Relaxed structures from a DFT study of Ag on Rh's site at the 1/2⟨110⟩ 60° dislocation in Rh (Fm-3m)

They can include metastable forms and reference structures, such as a clean host or a free molecule. Learned potentials proposed many of the starting structures, and made any amorphous part.

The defect in the perfect supercell (AgRh242), relaxed in PBEsol with the first 39 atoms held:
243
Lattice="20.8401 0 1.3369 11.5778 19.6482 1.3369 0 0 8.0214" pbc="T T T"
Rh 6.947 6.549 1.337
Rh 8.49 8.733 1.337
Rh 7.719 4.366 2.674
Rh 9.262 6.549 2.674
Rh 6.175 8.733 2.674
Rh 10.806 8.733 2.674
Rh 16.981 10.916 2.674
Rh 21.612 10.916 2.674
Rh 18.525 13.099 2.674
Rh 20.068 15.282 2.674
Rh 6.947 6.549 4.011
Rh 8.49 8.733 4.011
Rh 19.296 10.916 4.011
Rh 23.928 10.916 4.011
Rh 20.84 13.099 4.011
Rh 7.719 4.366 5.348
Rh 9.262 6.549 5.348
Rh 6.175 8.733 5.348
Rh 10.806 8.733 5.348
Rh 16.981 10.916 5.348
Rh 21.612 10.916 5.348
Rh 18.525 13.099 5.348
Rh 20.068 15.282 5.348
Rh 6.947 6.549 6.685
Rh 8.49 8.733 6.685
Rh 19.296 10.916 6.685
Rh 23.928 10.916 6.685
Rh 20.84 13.099 6.685
Rh 7.719 4.366 8.021
Rh 9.262 6.549 8.021
Rh 6.175 8.733 8.021
Rh 10.806 8.733 8.021
Rh 16.981 10.916 8.021
Rh 21.612 10.916 8.021
Rh 18.525 13.099 8.021
Rh 20.068 15.282 8.021
Rh 19.296 10.916 9.358
Rh 23.928 10.916 9.358
Rh 20.84 13.099 9.358
Rh 0.037 0.001 0.017
Rh 2.324 0 1.337
Rh 6.947 0 1.337
Rh 11.573 0 1.337
Rh 3.863 2.186 1.337
Rh 8.49 2.183 1.337
Rh 13.12 2.185 1.336
Rh 5.404 4.367 1.337
Rh 10.034 4.367 1.337
Rh 14.663 4.368 1.336
Rh 11.577 6.55 1.337
Rh 16.207 6.554 1.337
Rh 13.122 8.732 1.337
Rh 10.034 10.914 1.337
Rh 14.665 10.917 1.337
Rh 11.579 13.094 1.337
Rh 13.124 15.28 1.336
Rh 16.172 0 1.354
Rh 17.741 2.218 1.354
Rh 4.626 0 2.674
Rh 9.261 0 2.674
Rh 13.886 0 2.675
Rh 18.524 0.001 2.705
Rh 1.545 2.185 2.674
Rh 6.177 2.182 2.674
Rh 10.804 2.184 2.674
Rh 15.433 2.186 2.676
Rh 20.066 2.18 2.668
Rh 3.088 4.367 2.674
Rh 12.348 4.367 2.673
Rh 16.978 4.374 2.675
Rh 21.614 4.368 2.674
Rh 4.632 6.55 2.674
Rh 13.892 6.551 2.674
Rh 18.526 6.554 2.674
Rh 23.157 6.551 2.675
Rh 15.436 8.734 2.674
Rh 20.068 8.734 2.674
Rh 24.699 8.733 2.674
Rh 7.718 10.915 2.674
Rh 12.351 10.914 2.674
Rh 26.242 10.915 2.673
Rh 9.261 13.095 2.674
Rh 13.895 13.097 2.674
Rh 23.155 13.098 2.674
Rh 27.786 13.095 2.675
Rh 10.809 15.274 2.674
Rh 15.439 15.281 2.673
Rh 24.696 15.28 2.674
Rh 29.33 15.275 2.675
Rh 30.886 17.431 2.691
Rh 12.355 17.462 2.676
Rh 16.983 17.465 2.674
Rh 21.611 17.465 2.674
Rh 26.236 17.462 2.675
Rh 2.323 0 4.01
Rh 6.949 0 4.011
Rh 11.583 0 4.01
Rh 16.204 0.002 4.011
Rh 3.864 2.186 4.01
Rh 8.491 2.183 4.011
Rh 13.117 2.187 4.011
Rh 17.749 2.188 4.011
Rh 5.404 4.367 4.011
Rh 10.034 4.367 4.011
Rh 14.66 4.37 4.011
Rh 19.298 4.368 4.011
Rh 16.21 6.545 4.011
Rh 11.577 6.551 4.011
Rh 20.841 6.55 4.011
Rh 13.122 8.733 4.011
Rh 17.751 8.734 4.011
Rh 22.384 8.733 4.01
Rh 10.036 10.915 4.011
Rh 14.665 10.916 4.011
Rh 11.577 13.104 4.011
Rh 16.21 13.098 4.011
Rh 25.47 13.098 4.011
Rh 13.127 15.278 4.011
Rh 17.753 15.281 4.011
Rh 22.383 15.281 4.011
Rh 27.014 15.281 4.011
Rh 14.671 17.462 4.011
Rh 19.296 17.465 4.011
Rh 23.923 17.463 4.011
Rh 28.561 17.468 4.005
Rh 11.583 19.646 4.011
Rh 0.037 0 5.33
Rh 4.636 0 5.347
Rh 9.262 0 5.348
Rh 13.886 0 5.347
Rh 18.525 0 5.316
Rh 1.55 2.186 5.346
Rh 6.176 2.184 5.347
Rh 10.804 2.184 5.347
Rh 15.432 2.187 5.345
Rh 3.091 4.369 5.347
Rh 12.349 4.367 5.348
Rh 16.978 4.374 5.347
Rh 21.613 4.368 5.347
Rh 4.632 6.551 5.348
Rh 13.893 6.551 5.347
Rh 18.526 6.554 5.348
Rh 23.157 6.551 5.347
Rh 15.436 8.734 5.347
Rh 20.069 8.734 5.347
Rh 24.7 8.733 5.348
Rh 7.719 10.915 5.348
Rh 12.351 10.914 5.348
Rh 26.243 10.915 5.348
Rh 9.262 13.095 5.348
Rh 13.895 13.097 5.347
Rh 23.155 13.098 5.348
Rh 27.787 13.099 5.347
Rh 10.809 15.274 5.347
Rh 15.439 15.281 5.348
Rh 24.699 15.282 5.347
Rh 29.329 15.28 5.348
Rh 12.355 17.462 5.345
Rh 16.983 17.465 5.348
Rh 21.61 17.466 5.348
Rh 26.242 17.463 5.347
Rh 30.878 17.46 5.347
Rh 20.066 2.18 5.354
Rh 2.324 0.001 6.685
Rh 6.947 0 6.685
Rh 11.572 0 6.684
Rh 16.172 0 6.667
Rh 3.863 2.185 6.684
Rh 8.491 2.183 6.684
Rh 13.119 2.185 6.685
Rh 17.741 2.218 6.668
Rh 5.405 4.367 6.685
Rh 10.034 4.366 6.685
Rh 14.663 4.368 6.685
Rh 19.297 4.373 6.684
Rh 11.577 6.55 6.684
Rh 16.208 6.554 6.684
Rh 20.841 6.554 6.683
Rh 13.122 8.732 6.685
Rh 17.752 8.734 6.684
Rh 22.385 8.734 6.685
Rh 10.035 10.914 6.684
Rh 14.665 10.917 6.685
Rh 11.58 13.094 6.685
Rh 16.21 13.099 6.684
Rh 25.47 13.098 6.684
Rh 13.124 15.28 6.685
Rh 17.753 15.282 6.684
Rh 22.383 15.281 6.684
Rh 27.013 15.281 6.684
Rh 14.667 17.464 6.685
Rh 19.297 17.465 6.685
Rh 23.923 17.462 6.685
Rh 28.561 17.469 6.691
Rh 4.637 0 8.022
Rh 9.263 0 8.021
Rh 13.886 -0.001 8.021
Ag 18.525 0 8.021
Rh 1.55 2.187 8.022
Rh 6.176 2.184 8.021
Rh 10.806 2.184 8.022
Rh 15.442 2.18 8.021
Rh 20.093 2.218 8.021
Rh 3.091 4.369 8.022
Rh 12.349 4.368 8.022
Rh 16.98 4.374 8.022
Rh 21.617 4.373 8.021
Rh 23.154 6.547 8.021
Rh 4.632 6.551 8.021
Rh 13.893 6.551 8.021
Rh 18.525 6.553 8.021
Rh 15.437 8.734 8.021
Rh 20.068 8.734 8.021
Rh 24.7 8.734 8.022
Rh 7.719 10.915 8.022
Rh 12.35 10.914 8.021
Rh 26.244 10.916 8.022
Rh 9.262 13.096 8.022
Rh 13.894 13.098 8.021
Rh 23.156 13.098 8.022
Rh 27.786 13.095 8.021
Rh 10.807 15.275 8.021
Rh 15.439 15.281 8.021
Rh 24.696 15.28 8.02
Rh 29.329 15.275 8.02
Rh 30.886 17.431 8.004
Rh 12.345 17.468 8.021
Rh 16.981 17.464 8.021
Rh 21.61 17.465 8.021
Rh 26.237 17.462 8.021
Rh 19.298 4.373 9.359
Rh 20.841 6.554 9.359
Rh 17.752 8.734 9.358
Rh 22.384 8.733 9.358
Rh 16.21 13.099 9.358
Rh 25.473 13.102 9.358
Rh 17.754 15.282 9.358
Rh 22.382 15.281 9.358
Rh 27.011 15.276 9.358
Rh 28.534 17.43 9.358
Rh 14.668 17.463 9.357
Rh 19.296 17.465 9.358
Rh 23.924 17.464 9.358
